Relaxed surfaces of Ga2Cd27Be6S35 (P1)

Miller indices refer to the conventional cell with roughly a = 10.6 Å, b = 10.6 Å, c = 14.4 Å, alpha = 84.2°, beta = 98.9°, gamma = 94.5°. A slab's termination, or an adsorbate's site, needn't be the most stable one. Unless it was free, the lattice is the bulk crystal's, which may come from another functional.

A (01-1) slab (12 Be, 54 Cd, 4 Ga and 70 S atoms), relaxed in r2SCAN with the first 65 atoms held:
140
Lattice="10.6055 0 0 3.0423 18.5631 0 0 0 30.4673" pbc="T T F"
Be 10.582 8.637 11.452
S 11.323 13.273 11.457
S 9.297 6.932 11.647
Cd 8.199 2.059 11.675
Cd 8.982 14.132 11.89
S 5.247 5.455 12.084
S 9.872 18.543 12.148
Cd 6.855 7.469 12.161
S 7.27 12.299 12.259
Cd 4.521 1.072 12.403
Be 5.267 13.015 12.615
S 6.033 17.625 12.551
S 4.001 11.352 12.833
Cd 2.962 6.374 12.864
Cd 3.719 18.459 13.099
S 1.536 4.302 13.342
S 10.54 9.813 13.254
Cd 12.187 11.748 13.289
S 12.572 16.644 13.387
Ga 4.584 8.875 13.519
Cd 9.835 5.385 13.594
S 8.285 3.391 13.806
Be 10.574 17.321 13.769
S 9.276 15.631 13.943
Cd 8.22 10.657 13.966
Cd 5.93 4.245 14.218
S 5.265 14.193 14.408
S 6.893 8.584 14.512
Cd 6.844 16.19 14.479
S 4.217 2.384 14.554
Be 2.23 3.065 14.954
S 0.935 1.366 15.147
S 2.977 7.723 15.054
Cd 2.99 15.052 15.097
Cd 11.216 8.506 15.32
S 12.055 13.035 15.536
S 10.559 18.469 15.561
Cd 9.105 1.907 15.689
S 9.527 6.67 15.77
Cd 9.729 14.093 15.902
Be 7.535 7.374 16.115
S 8.271 12.05 16.092
Cd 5.214 0.756 16.25
S 6.227 5.687 16.3
Cd 5.895 12.855 16.479
S 4.274 10.932 16.69
S 2.224 4.182 16.772
S 6.815 17.278 16.783
Cd 3.792 6.192 16.876
Cd 4.525 18.371 17.092
Ga 2.253 11.72 17.249
S 2.966 16.366 17.253
Cd 10.546 5.05 17.459
S 11.42 9.935 17.48
Cd 11.228 17.234 17.687
S 7.48 8.543 17.913
S 9.078 3.027 17.967
Cd 8.986 10.573 18.006
S 9.497 15.392 18.06
Cd 6.792 4.135 18.231
S 5.279 2.124 18.355
Be 7.487 16.048 18.413
Cd 5.167 9.427 18.515
S 6.215 14.328 18.564
Cd 2.925 2.945 18.913
S 9.94 1.293 7.199
S 8.338 6.575 7.348
S 10.192 13.31 7.416
S 6.031 0.13 7.757
Cd 11.315 15.268 8.031
Cd 7.771 1.877 8.112
S 7.076 12.399 8.054
Cd 9.232 8.455 8.382
Be 8.466 13.781 8.422
Cd 6.178 7.033 8.497
S 5.146 17.76 8.475
S 4.53 5.276 8.551
S 3.102 11.034 8.559
Cd 3.904 0.897 8.718
Ga 0.113 0.196 8.904
S 0.728 4.413 8.931
Cd 4.826 12.689 9.034
Cd 11.554 12.009 9.249
Cd 2.381 6.149 9.39
S 12.321 16.848 9.461
Cd 9.139 5.333 9.566
S 8.337 15.366 9.725
S 7.26 3.604 9.878
S 9.974 10.047 9.94
Cd 9.79 17.544 9.861
S 6.122 8.93 10.114
Cd 7.574 11.009 10.115
Be 5.239 4.288 10.265
Cd 5.984 16.312 10.385
S 3.927 2.611 10.505
Cd 3.741 9.829 10.743
S 10.545 1.191 11.002
Cd 1.469 3.261 11.024
S 1.951 7.97 11.025
S 4.627 14.256 10.97
Cd 12.925 15.199 11.393
S 3.815 7.309 19.137
S 1.177 1.149 19.191
S 2.178 12.964 19.171
Cd 3.846 14.937 19.17
Cd 1.53 8.375 19.473
S 10.607 6.373 19.552
Be 9.846 1.898 19.652
S 8.514 0.107 19.791
Cd 10.482 13.818 19.949
Cd 8.345 7.318 20.036
S 7.415 17.309 20.129
Cd 6.08 0.614 20.268
S 9.022 11.719 20.263
S 6.541 5.523 20.352
S 5.044 10.774 20.649
Cd 6.643 12.707 20.652
Be 4.537 6.12 20.854
S 3.26 4.337 20.996
Cd 5.221 18.334 21.128
Be 9.695 10.12 21.397
S 3.844 16.208 21.377
Cd 12.013 16.723 21.355
S 9.87 2.882 21.486
Cd 2.759 11.657 21.533
Cd 7.564 3.629 21.591
S 11.699 9.711 21.59
Cd 11.184 5.021 21.851
Cd 8.008 15.632 21.889
S 8.454 8.726 22.128
Cd 5.978 8.925 22.062
S 10.398 15.083 22.121
Ga 3.87 2.551 22.239
S 5.985 1.923 22.476
Be 4.371 14.488 22.498
S 4.41 7.135 22.629
Cd 1.801 7.25 22.729
S 6.347 14.06 22.739
S 2.401 1.248 23.093
S 2.902 13.41 23.156

A (01-1) slab (12 Be, 54 Cd, 4 Ga and 70 S atoms), relaxed in r2SCAN with the first 66 atoms held:
140
Lattice="10.6055 0 0 3.0423 18.5631 0 0 0 30.4249" pbc="T T F"
S 8.458 0.092 11.432
Cd 10.401 13.782 11.459
Cd 8.142 7.292 11.675
Cd 6.015 0.629 11.946
S 9.032 11.702 11.933
S 7.45 17.178 11.869
S 6.43 5.459 12.044
Cd 6.723 12.795 12.187
S 5.194 10.785 12.336
Be 4.428 6.175 12.399
S 3.162 4.511 12.617
Cd 5.165 18.096 12.648
Cd 2.88 11.619 12.884
S 9.7 2.973 13.039
Cd 11.347 4.908 13.074
S 3.739 16.024 13.126
S 11.733 9.804 13.171
Ga 3.744 2.035 13.304
Cd 12.038 17.108 13.379
Be 9.734 10.48 13.553
S 10.488 15.114 13.59
S 8.436 8.791 13.728
Cd 7.381 3.817 13.751
Cd 8.133 15.968 14.002
S 4.425 7.352 14.192
S 6.053 1.744 14.297
Cd 6.004 9.35 14.264
S 6.42 14.107 14.339
Be 4.433 14.787 14.739
S 2.137 0.883 14.839
Cd 2.15 8.212 14.882
S 3.138 13.088 14.932
Cd 10.377 1.665 15.105
S 11.216 6.195 15.32
S 9.72 11.629 15.346
Cd 11.308 13.63 15.473
S 11.73 18.393 15.554
Cd 8.89 7.252 15.686
Be 6.696 0.534 15.9
S 7.432 5.21 15.876
Cd 7.417 12.479 16.034
S 8.43 17.409 16.084
Cd 5.056 6.014 16.264
S 3.434 4.092 16.475
S 5.975 10.438 16.567
S 4.426 15.905 16.556
Cd 5.995 17.915 16.66
Cd 3.686 11.531 16.877
Ga 1.414 4.879 17.034
S 2.126 9.526 17.038
Cd 12.749 16.773 17.244
S 10.58 3.095 17.264
Cd 10.389 10.394 17.471
S 6.64 1.703 17.697
Cd 8.147 3.733 17.791
S 8.658 8.552 17.845
S 11.28 14.75 17.752
Cd 8.995 15.858 18.016
S 7.481 13.847 18.14
Be 6.648 9.208 18.198
Cd 4.327 2.587 18.3
S 5.375 7.488 18.349
Cd 5.127 14.668 18.697
S 2.932 0.551 18.904
S 1.331 6.154 18.951
Cd 3.006 8.139 18.957
S 10.469 18.41 7.175
S 9.394 6.854 7.315
S 12.213 13.214 7.257
S 8.147 11.879 7.566
S 6.267 5.622 7.86
Cd 9.91 13.522 7.902
Cd 8.453 1.678 8.177
Be 7.678 7.045 8.244
S 2.203 4.34 8.286
S 4.235 10.908 8.34
Cd 5.306 0.312 8.383
S 6.732 17.079 8.364
Cd 6.037 12.576 8.559
S 2.919 16.244 8.729
Cd 4.001 5.954 8.758
Ga 2.147 11.72 8.804
Cd 10.66 5.48 8.859
S 11.45 9.853 8.974
Cd 4.592 17.938 9.217
Cd 11.27 17.05 9.29
Cd 9.083 10.528 9.503
S 7.415 8.564 9.624
S 9.433 15.334 9.681
S 9.207 3.24 9.751
Cd 6.797 4.213 9.853
Be 7.433 16.002 10.016
S 5.204 2.181 10.05
Cd 5.077 9.417 10.174
S 6.108 14.364 10.314
Cd 2.785 3.172 10.383
Cd 3.642 14.956 10.748
S 3.698 7.38 10.817
S 1.162 1.194 10.901
S 2.128 12.93 10.863
Cd 11.958 8.485 10.992
Be 9.737 1.812 11.278
S 10.485 6.429 11.258
S 3.379 12.862 19.039
Cd 0.646 1.605 19.241
S 12.786 18.136 19.34
Be 11.985 13.565 19.368
S 10.742 11.827 19.585
Cd 9.688 7.119 19.742
Cd 7.47 0.51 19.816
S 8.242 4.931 20.042
S 6.653 10.411 19.969
Cd 8.324 12.312 19.994
S 8.692 17.275 20.135
S 4.236 3.976 20.418
Cd 5.862 5.908 20.389
Be 6.704 17.928 20.606
Cd 4.417 11.278 20.806
S 5.38 16.099 20.796
Be 8.842 3.333 21.183
Cd 1.94 4.906 21.219
S 2.993 9.244 21.21
S 11.98 14.772 21.212
S 10.862 2.943 21.386
Cd 9.585 15.347 21.393
Cd 2.79 16.921 21.604
Cd 5.144 2.154 21.845
Cd 7.32 8.742 21.754
Cd 11.246 10.3 21.81
S 7.619 1.911 21.915
S 9.726 8.326 21.94
Ga 5.957 14.296 21.991
Be 3.663 7.614 22.311
S 8.052 13.617 22.268
S 3.569 0.342 22.409
Cd 1.002 0.607 22.473
S 5.631 7.171 22.556
Cd 12.454 12.616 22.654
S 4.547 12.857 22.841
S 2.279 6.44 23.061

A (110) slab (12 Be, 54 Cd, 4 Ga and 70 S atoms), relaxed in r2SCAN with the first 56 atoms held:
140
Lattice="14.4353 0 0 -2.7224 15.3775 0 0 0 28.5196" pbc="T T F"
Be 5.601 0.959 11.536
S 0.612 6.258 11.643
S 4.35 14.779 11.62
Cd 9.412 9.114 11.707
S 11.194 7.319 11.751
S 3.638 0.15 11.887
S 7.182 7.939 11.999
Cd 1.795 1.893 12.058
Cd 5.598 9.94 12.053
Cd 12.314 2.761 12.334
S 13.94 0.774 12.53
Be 1.744 10.84 12.598
S 3.209 9.279 12.652
S 10.037 1.785 12.818
Cd 8.261 3.608 12.789
S -0.21 10.023 12.94
S 6.05 2.398 13.034
Cd 12.294 11.656 13
Cd 4.468 4.442 13.178
Cd 8.459 12.507 13.324
Be 0.584 5.341 13.569
S 2.005 3.796 13.657
S 10.09 10.601 13.686
Cd 4.427 13.475 13.803
S 13.053 4.567 13.94
S 6.164 11.631 13.86
Cd 11.15 6.256 14.054
S 2.206 12.275 14.119
Cd 0.71 14.321 14.109
Cd 7.396 7.099 14.401
S 8.973 5.115 14.726
S -1.698 13.541 14.691
Ga 11.198 15.255 14.654
Cd 3.295 8.003 14.847
S 5.09 6.234 14.89
S 9.096 14.374 14.99
Cd 9.947 0.792 15.139
S 1.06 6.786 15.098
Cd -0.482 8.798 15.147
Cd 6.189 1.532 15.455
Be 10.063 9.718 15.644
Ga 3.541 3.036 15.659
S 11.535 8.17 15.699
S 5.098 14.963 15.778
S 3.857 0.572 15.966
S 8.123 8.928 16.021
S 0.132 1.441 16.121
Cd 12.877 3.315 16.15
Cd 6.184 10.589 16.169
Cd 2.414 11.456 16.528
S 10.457 2.677 16.749
Be 8.952 4.203 16.673
S 3.995 9.474 16.814
S 0.103 10.49 16.936
S 7.025 3.384 17.05
Cd -1.631 12.31 16.96
S -0.125 5.912 7.359
S 8.2 12.703 7.499
S 4.023 13.75 7.536
S 10.654 6.716 7.659
Cd 6.425 14.251 7.674
Ga 12.785 7.295 7.929
S -0.049 14.552 7.878
Ga 1.549 10.547 8.138
Cd 2.258 15.314 8.068
S 13.059 0.507 8.405
Cd 8.815 8.238 8.367
Cd 1.05 0.898 8.458
S 6.64 7.164 8.486
S 2.718 8.418 8.545
Cd 5.054 9.069 8.722
S 9.773 1.246 8.772
S -0.988 9.213 8.9
Be 11.735 1.88 8.99
Be 7.857 11.986 9.317
Cd 7.976 2.779 9.429
Cd 11.7 10.888 9.358
S 9.305 10.367 9.521
S 5.652 1.872 9.56
Cd 0.025 4.852 9.588
S 1.737 2.968 9.668
Cd 4.055 3.777 9.802
S 5.906 11.148 9.826
S 12.164 3.616 9.945
Cd 3.952 12.818 9.921
Cd 10.566 5.596 9.989
Cd 0.26 13.609 10.243
Be 6.672 6.516 10.47
Cd 10.424 14.567 10.548
S 8.184 4.938 10.591
S 1.797 11.663 10.62
S -2.146 12.842 10.731
Cd 2.705 7.519 10.87
S 4.723 5.794 10.976
S 8.257 13.382 10.973
Cd 9.472 0.02 11.111
Cd -0.902 8.234 11.328
Cd 5.149 5.093 17.171
S 10.538 11.155 17.197
Cd 8.948 13.112 17.244
Cd 1.265 5.788 17.394
S 6.562 12.511 17.818
Be 5.107 14.15 17.793
S 2.91 3.981 17.942
Cd 11.677 6.912 17.943
S 13.39 5.007 17.971
S 9.393 5.746 18.087
S 3.145 13.304 18.1
Cd 7.88 7.787 18.378
Cd 1.297 15.066 18.371
Cd 0.377 0.623 18.485
Be 3.958 8.585 18.762
S 9.61 15.08 18.759
S 5.441 6.987 18.866
S 1.926 7.847 18.902
S -0.969 13.818 18.868
Cd 10.319 1.369 19.065
S 8.234 0.078 19.316
Cd -0.095 9.463 19.333
Cd 6.701 2.083 19.429
Cd 6.497 10.76 19.636
Cd 10.687 10.117 19.658
Be 2.878 2.94 19.902
Cd 13.367 3.418 19.927
S 12.295 8.233 19.935
Cd 2.72 11.677 19.94
S 4.337 1.47 20.01
Cd 9.44 4.422 20.188
S 0.972 2.128 20.342
S 8.389 9.355 20.266
S 4.325 9.863 20.362
Be -1.004 12.429 20.401
Cd 10.517 13.657 20.387
Cd 2.397 6.163 20.481
Cd 5.519 5.16 20.658
S 11.203 2.865 20.901
S 0.532 11.3 20.969
S 7.368 3.751 21.284
S 11.7 11.895 21.338
S 3.32 4.315 21.546

A (101) slab (12 Be, 54 Cd, 4 Ga and 70 S atoms), relaxed in r2SCAN with the first 62 atoms held:
140
Lattice="10.658 0 0 2.3306 19.0302 0 0 0 29.9494" pbc="T T F"
Cd 0.671 0.251 11.481
S 5.572 12.313 11.645
Cd 3.694 10.608 11.802
S 9.835 4.765 11.935
Cd 4.559 1.513 12.038
S 5.871 3.709 12
S 8.874 13.305 12.06
Be 7.54 11.684 12.176
Cd 8.232 2.822 12.358
S 2.32 14.778 12.431
Cd 1.471 4.123 12.82
S 3.274 5.902 12.757
S 5.962 16.286 13.149
S 9.89 17.387 13.062
S 6.559 6.928 13.218
Cd 4.628 14.112 13.177
Be 5.239 5.25 13.326
Cd 8.334 15.372 13.527
Cd 9.005 6.434 13.646
S 10.576 8.4 13.606
Ga 10.941 13.892 13.585
S 3.323 18.464 13.888
Cd 12.174 16.653 13.998
Cd 2.27 7.723 14.212
S 3.619 9.862 14.237
S 7.571 10.926 14.194
S 4.301 0.47 14.354
Be 5.292 17.829 14.462
Cd 5.978 8.997 14.606
S 8.274 1.96 14.743
Cd 9.072 18.962 14.868
Cd 9.852 10.289 15.145
S 11.703 12 15.082
S 1.303 3.303 15.262
S 5.225 4.486 15.33
Cd 10.559 1.122 15.42
S 4.321 13.067 15.486
Be 2.995 11.389 15.607
Cd 3.702 2.497 15.751
S 8.25 14.541 15.941
Cd 6.746 12.521 16.014
S 9.221 5.65 16.095
Cd 7.471 3.772 16.306
S 11.989 16.037 16.5
S 5.268 17.085 16.467
S 2.085 6.725 16.573
Cd 10.629 13.848 16.565
Ga 0.651 4.932 16.756
Cd 3.681 15.124 16.852
S 6.014 8.132 16.984
Cd 4.524 6.115 17.161
S 9.357 18.191 17.288
Cd 7.527 16.415 17.449
S 9.668 9.575 17.605
S 3.026 10.626 17.607
S 10.326 0.217 17.773
Cd 8.323 7.424 17.759
Be 11.337 17.557 17.837
Cd 1.372 8.753 18.032
S 3.637 1.696 18.139
Cd 4.444 18.709 18.235
S 7.076 11.738 18.423
S 10.394 0.317 7.042
S 2.178 10.451 7.208
S 6.175 11.56 7.389
S 2.869 1.154 7.546
S 6.842 2.521 7.74
S 10.078 12.705 8.057
Be 3.747 18.976 8.134
Cd 4.49 10.06 8.216
Cd 11.348 17.866 8.188
Cd 1.282 8.578 8.311
S 2.918 13.772 8.448
Cd 5.11 1.013 8.484
Cd 9.163 2.153 8.508
S 10.557 4.172 8.52
S 3.875 5.084 8.492
Cd 8.196 11.226 8.708
Ga 12.127 12.07 8.797
Cd 2.197 3.251 8.851
S 6.823 15.24 8.884
Cd 5.332 13.271 9.14
Cd 6.172 4.412 9.286
S 7.919 6.229 9.273
Cd 8.985 14.341 9.695
S 3.816 17.638 9.723
Be 9.752 5.481 9.863
S 10.486 16.497 9.903
Cd 2.28 15.567 10.045
S 11.204 7.201 10.066
Cd 3.082 6.486 10.295
S 4.448 8.682 10.272
Cd 6.155 16.866 10.608
S 7.912 18.736 10.602
Cd 6.82 7.818 10.776
S 8.903 0.805 10.909
S 8.134 10.067 10.917
S 1.436 11.337 10.964
Be 9.897 18.202 11.119
S 2.232 2.237 11.342
Cd 10.538 9.406 11.283
Cd 5.283 9.987 18.489
Cd 5.996 0.992 18.701
S 7.338 3.144 18.757
S 0.582 4.219 18.931
Be 9.061 11.128 18.947
S 10.363 12.814 18.901
S 3.779 14.175 19.207
Cd 9.644 2.221 19.278
Cd 2.126 12.257 19.384
S 4.767 5.291 19.558
Cd 2.905 3.541 19.751
S 11.278 16.723 19.842
S 7.444 15.717 19.925
S 8.186 6.307 20.018
Cd 6.089 13.521 20.011
Be 6.791 4.658 20.255
Cd 2.987 16.219 20.253
S 1.239 7.621 20.388
Cd 3.65 7.236 20.557
Cd 9.822 14.685 20.617
Be 6.802 17.453 20.699
S 4.779 17.878 20.74
Cd 7.548 8.488 20.915
S 5.142 9.194 21.022
S 9.075 10.421 21.015
Ga 10.34 5.416 21.214
Cd 10.51 18.684 21.161
S 8.028 19.013 21.154
Cd 11.504 9.869 21.356
Cd 1.432 0.958 21.69
S 9.701 1.461 21.723
Be 4.493 11.014 21.738
S 2.549 11.535 21.807
Cd 5.211 2.464 22.049
S 6.97 4.045 22.141
S 2.797 2.9 22.196
S 5.719 12.496 22.3
Cd 8.179 12.458 22.453
S 9.867 14.044 22.948
